Relaxed structures: Pm-3m FeCo(110) on Pm-3m SrTiO3(110)

2 cells of FeCo(110) on 1 of SrTiO3(110), with [1-10] along [001]; the film is strained by −2.4% and −2.4% in the plane and +2.7% along its normal. The learned potential PET-MAD placed the film on the substrate, for up to three pairs of terminations. DFT then relaxed up to 6 Å on each side of the interface, with the rest of the substrate held and the rest of the film rigid, and the same atoms of each slab alone.

The interface (12 Co, 12 Fe, 21 O, 7 Sr and 7 Ti atoms), relaxed in r2SCAN+rVV10:
59
Lattice="3.902 0 0 0 5.5182 0 0 0 44.8" pbc="T T F"
O 1.954 4.438 7.14
O 0.002 2.602 8.046
Sr 0.001 0.075 8.222
Ti 1.952 3.034 8.169
O 1.952 1.203 9.459
O 1.95 3.964 9.719
Ti 1.953 0.065 10.946
Sr 0.001 2.793 10.992
O 0 5.502 10.954
O 1.951 1.38 12.339
O 1.951 4.139 12.339
Sr 0 0 13.719
O 0 2.759 13.719
Ti 1.951 2.759 13.719
O 1.951 1.38 15.098
O 1.951 4.139 15.098
O 0 0 16.478
Ti 1.951 0 16.478
Sr 0 2.759 16.478
O 1.951 1.38 17.857
O 1.951 4.139 17.857
Sr 0 0 19.237
O 0 2.759 19.237
Ti 1.951 2.759 19.237
O 1.951 4.181 20.603
O 1.951 1.434 20.707
Ti 1.947 0.001 21.973
Sr 3.887 2.748 21.969
O 0.001 5.516 22.014
O 1.957 4.031 23.325
O 1.951 1.214 23.566
O 3.899 2.686 24.689
Ti 1.871 2.779 24.696
Sr 0.012 5.449 24.663
O 1.972 4.207 26.079
Fe 2.593 0.089 27.512
Fe 2.614 2.798 27.476
Co 0.639 1.449 27.669
Co 0.658 4.201 27.674
Fe 0.654 0.064 29.592
Co 2.608 1.446 29.586
Fe 0.656 2.826 29.597
Co 2.611 4.202 29.59
Fe 2.606 0.068 31.618
Co 0.657 1.445 31.629
Fe 2.606 2.823 31.62
Co 0.658 4.205 31.629
Fe 0.647 0.067 33.652
Co 2.598 1.447 33.652
Fe 0.647 2.826 33.652
Co 2.598 4.206 33.652
Fe 2.598 0.067 35.706
Co 0.647 1.447 35.706
Fe 2.598 2.826 35.706
Co 0.647 4.206 35.706
Fe 0.647 0.067 37.759
Co 2.598 1.447 37.759
Fe 0.647 2.826 37.759
Co 2.598 4.206 37.759

The strained slab of Pm-3m FeCo(110) alone (12 Co and 12 Fe atoms), relaxed in r2SCAN+rVV10:
24
Lattice="3.902 0 0 0 5.5182 0 0 0 24" pbc="T T F"
Fe 2.48 0.196 6.911
Fe 2.48 2.955 6.911
Co 0.529 1.575 7.051
Co 0.529 4.335 7.051
Fe 0.529 0.196 8.962
Co 2.48 1.575 8.979
Fe 0.529 2.955 8.962
Co 2.48 4.335 8.979
Fe 2.48 0.196 11.002
Co 0.529 1.575 11.006
Fe 2.48 2.955 11.002
Co 0.529 4.335 11.006
Fe 0.529 0.196 13.027
Co 2.48 1.575 13.027
Fe 0.529 2.955 13.027
Co 2.48 4.335 13.027
Fe 2.48 0.196 15.08
Co 0.529 1.575 15.08
Fe 2.48 2.955 15.08
Co 0.529 4.335 15.08
Fe 0.529 0.196 17.133
Co 2.48 1.575 17.133
Fe 0.529 2.955 17.133
Co 2.48 4.335 17.133
